Relaxed surfaces of Ni4SiGe (P21/m)

Miller indices refer to the conventional cell with roughly a = 5.0 Å, b = 3.7 Å, c = 7.1 Å, beta = 90.3°. A slab's termination, or an adsorbate's site, needn't be the most stable one. Unless it was free, the lattice is the bulk crystal's, which may come from another functional.

A (001) slab (2 Ge, 8 Ni and 2 Si atoms), relaxed in RPBE:
12
Lattice="3.7973 0 0 0 5.161 0 0 0 20.264" pbc="T T F"
Ni 2.848 1.658 7.204
Ge 2.848 4.107 7.228
Ni 0.949 0.228 8.115
Ni 0.949 2.806 8.58
Si 2.848 1.501 9.411
Ni 2.848 4.263 9.703
Ni 0.949 0.829 10.561
Si 0.949 3.591 10.853
Ni 2.848 2.286 11.684
Ni 2.848 4.863 12.149
Ge 0.949 0.984 13.036
Ni 0.949 3.433 13.06

A (001) slab with H added as an adsorbate (4 Ge, 1 H, 16 Ni and 4 Si atoms), relaxed in RPBE with the first 12 atoms held:
25
Lattice="3.7973 5.161 0 -3.7973 5.161 0 0 0 20.264" pbc="T T F"
Ni -0.949 1.658 5.954
Ge -0.949 4.107 5.978
Ge 2.848 4.107 5.978
Ni -0.949 6.819 5.954
Ni -2.848 5.389 6.865
Ni 0.949 5.389 6.865
Ni 0.949 2.806 7.33
Ni 0.949 7.967 7.33
Si -0.949 1.501 8.161
Si -0.949 6.662 8.161
Ni -0.949 4.263 8.453
Ni 2.848 4.263 8.453
Ni -2.851 5.989 9.324
Ni 0.952 5.989 9.324
Si 0.932 3.58 9.588
Si 0.966 8.741 9.588
Ni -0.949 7.435 10.421
Ni -0.949 2.276 10.475
Ni -0.949 4.831 10.91
Ni 2.848 4.862 10.914
Ni 0.994 3.42 11.816
Ge -2.833 6.127 11.791
Ge 0.935 6.127 11.791
Ni 0.904 8.581 11.816
H -0.949 8.68 11.958

A (001) slab with H added as an adsorbate (4 Ge, 1 H, 16 Ni and 4 Si atoms), relaxed in RPBE with the first 12 atoms held:
25
Lattice="3.7973 5.161 0 -3.7973 5.161 0 0 0 20.264" pbc="T T F"
Ni -0.949 1.658 5.954
Ge -0.949 4.107 5.978
Ge 2.848 4.107 5.978
Ni -0.949 6.819 5.954
Ni -2.848 5.389 6.865
Ni 0.949 5.389 6.865
Ni 0.949 2.806 7.33
Ni 0.949 7.967 7.33
Si -0.949 1.501 8.161
Si -0.949 6.662 8.161
Ni -0.949 4.263 8.453
Ni 2.848 4.263 8.453
Ni -2.848 6.021 9.347
Ni 0.949 5.961 9.291
Si 0.949 3.595 9.645
Si 0.949 8.763 9.599
Ni -0.985 2.291 10.39
Ni -0.914 7.452 10.39
Ni -0.917 4.859 10.907
Ni 2.816 4.859 10.907
Ge -2.848 6.006 11.839
Ge 0.949 6.151 11.759
Ni 0.949 8.609 11.82
Ni 0.949 3.325 11.874
H 0.949 2.111 13.022

A (001) slab with Cl added as an adsorbate (1 Cl, 4 Ge, 16 Ni and 4 Si atoms), relaxed in RPBE with the first 12 atoms held:
25
Lattice="3.7973 5.161 0 -3.7973 5.161 0 0 0 20.264" pbc="T T F"
Ni -0.949 1.658 5.954
Ge -0.949 4.107 5.978
Ge 2.848 4.107 5.978
Ni -0.949 6.819 5.954
Ni -2.848 5.389 6.865
Ni 0.949 5.389 6.865
Ni 0.949 2.806 7.33
Ni 0.949 7.967 7.33
Si -0.949 1.501 8.161
Si -0.949 6.662 8.161
Ni -0.949 4.263 8.453
Ni 2.848 4.263 8.453
Ni -2.838 5.994 9.305
Ni 0.939 5.994 9.305
Si 0.969 3.62 9.666
Si 0.929 8.781 9.666
Ni -0.949 2.299 10.323
Ni -0.949 7.483 10.514
Ni -0.949 4.916 10.848
Ni 2.848 4.852 10.932
Ge -2.878 6.16 11.747
Ge 0.979 6.16 11.747
Ni 0.819 3.419 11.948
Ni 1.08 8.58 11.948
Cl -0.949 3.499 13.435

A (001) slab with Cl added as an adsorbate (1 Cl, 4 Ge, 16 Ni and 4 Si atoms), relaxed in RPBE with the first 12 atoms held:
25
Lattice="3.7973 5.161 0 -3.7973 5.161 0 0 0 20.264" pbc="T T F"
Ni -0.949 1.658 5.954
Ge -0.949 4.107 5.978
Ge 2.848 4.107 5.978
Ni -0.949 6.819 5.954
Ni -2.848 5.389 6.865
Ni 0.949 5.389 6.865
Ni 0.949 2.806 7.33
Ni 0.949 7.967 7.33
Si -0.949 1.501 8.161
Si -0.949 6.662 8.161
Ni -0.949 4.263 8.453
Ni 2.848 4.263 8.453
Ni -2.848 6.002 9.321
Ni 0.949 5.967 9.291
Si 0.949 8.745 9.599
Si 0.949 3.604 9.666
Ni -0.968 2.27 10.411
Ni -0.931 7.431 10.411
Ni -0.918 4.855 10.9
Ni 2.817 4.855 10.9
Ge 0.949 6.162 11.756
Ni 0.949 8.599 11.813
Ni 0.949 3.264 11.881
Ge -2.848 5.961 11.859
Cl 0.949 2.238 13.925

A (001) slab with Cl added as an adsorbate (1 Cl, 4 Ge, 16 Ni and 4 Si atoms), relaxed in RPBE with the first 12 atoms held:
25
Lattice="3.7973 5.161 0 -3.7973 5.161 0 0 0 20.264" pbc="T T F"
Ni -0.949 1.658 5.954
Ge -0.949 4.107 5.978
Ge 2.848 4.107 5.978
Ni -0.949 6.819 5.954
Ni -2.848 5.389 6.865
Ni 0.949 5.389 6.865
Ni 0.949 2.806 7.33
Ni 0.949 7.967 7.33
Si -0.949 1.501 8.161
Si -0.949 6.662 8.161
Ni -0.949 4.263 8.453
Ni 2.848 4.263 8.453
Ni -2.848 5.969 9.316
Ni 0.949 5.992 9.294
Si 0.949 8.73 9.599
Si 0.949 3.629 9.687
Ni -0.937 2.285 10.404
Ni -0.962 7.446 10.404
Ni -0.88 4.869 10.902
Ni 2.778 4.869 10.902
Ge -2.848 6.008 11.796
Ge 0.949 6.264 11.756
Ni 0.949 8.665 11.811
Ni 0.949 3.217 11.964
Cl 0.949 3.27 14.107
